Relaxed point defects in Ti5TaN6 (C2/m)

Each is one defect in a periodic cell, named by the atoms that it adds and removes. Nearby atoms may have rearranged, and its site needn't be the most stable one. Unless it was free, the lattice is the bulk crystal's, which may come from another functional.

Ga in place of one N atom (GaN47Ta8Ti40), relaxed in r2SCAN:
96
Lattice="3.4917 0 -9.8411 -10.4436 0 -0.0136 5.2218 9.0484 0.0068" pbc="T T T"
Ti -1.729 2.989 -9.846
Ti 3.493 6.06 -9.839
N -3.392 0 -8.679
N 1.745 0 -8.654
N -6.079 1.529 -8.653
N 1.716 3.053 -8.659
N -3.506 5.995 -8.666
N -0.861 1.523 -8.625
N -3.474 2.997 -8.63
N -0.851 4.529 -8.637
N 4.371 4.52 -8.63
N 1.748 6.052 -8.624
N -0.858 7.519 -8.646
N 4.361 7.525 -8.618
Ta -5.098 0 -7.481
Ti 2.563 1.621 -7.499
Ti -2.658 7.427 -7.505
Ta -0.002 0 -7.381
Ti -2.587 1.497 -7.391
Ti -5.203 3.022 -7.397
Ti 0.012 3.031 -7.387
Ta -2.607 4.516 -7.391
Ta 2.615 4.532 -7.384
Ti 0.019 6.026 -7.39
Ti 5.234 6.017 -7.38
Ti 2.635 7.551 -7.384
N -4.313 1.534 -6.158
N -1.725 3.007 -6.155
N -1.721 6.015 -6.15
N 0.909 7.514 -6.152
Ga -7.025 0 -6.101
N -1.747 0 -6.135
N 0.856 1.531 -6.148
N 3.501 3.034 -6.143
N -4.354 4.525 -6.142
N 0.867 4.523 -6.135
N 3.496 6.041 -6.149
N 6.078 7.518 -6.141
Ti -3.465 0 -4.93
Ti -0.887 1.537 -4.923
Ti -3.464 3.008 -4.925
Ti 1.737 2.986 -4.916
Ti -6.077 4.539 -4.926
Ti -0.855 4.51 -4.919
Ti 1.757 6.041 -4.918
Ti -3.485 6.062 -4.923
Ti 4.335 7.512 -4.916
Ti 1.553 0 -4.785
Ti -6 1.657 -4.85
Ti -0.779 7.392 -4.843
N -5.186 0 -3.691
N -0.062 0 -3.655
N -7.845 1.53 -3.682
N -2.624 1.526 -3.694
N -0.005 2.995 -3.692
N -5.196 3.053 -3.669
N -2.587 4.533 -3.706
N 2.635 4.515 -3.699
N 0.026 5.995 -3.662
N -5.227 6.054 -3.699
N -2.623 7.518 -3.675
N 2.598 7.523 -3.687
Ta -6.963 0 -2.467
Ta -1.754 0 -2.452
Ti -4.347 1.512 -2.462
Ti -6.954 3.02 -2.466
Ti -1.734 3.018 -2.466
Ta -4.344 4.536 -2.463
Ta 0.878 4.512 -2.456
Ti -1.732 6.028 -2.459
Ti 3.488 6.03 -2.459
Ti 0.875 7.536 -2.455
Ti 0.863 1.512 -2.442
Ti -4.359 7.537 -2.449
N -8.714 0 -1.229
N -3.5 0 -1.217
N -6.077 1.523 -1.241
N -0.874 1.524 -1.221
N -3.472 3.014 -1.232
N 1.753 2.998 -1.22
N -6.101 4.523 -1.224
N -0.88 4.526 -1.218
N 1.749 6.034 -1.226
N -3.469 6.05 -1.227
N -0.855 7.525 -1.234
N 4.348 7.525 -1.214
Ti -5.214 0 -0.024
Ti 0.004 0 -0.014
Ti -7.823 1.534 -0.021
Ti -2.619 1.541 -0.006
Ti -0.001 2.996 -0.008
Ti -7.83 4.52 -0.013
Ti -2.608 4.529 -0.006
Ti -5.222 6.053 -0.015
Ti -2.602 7.514 -0.014
Ti 2.603 7.507 0.001
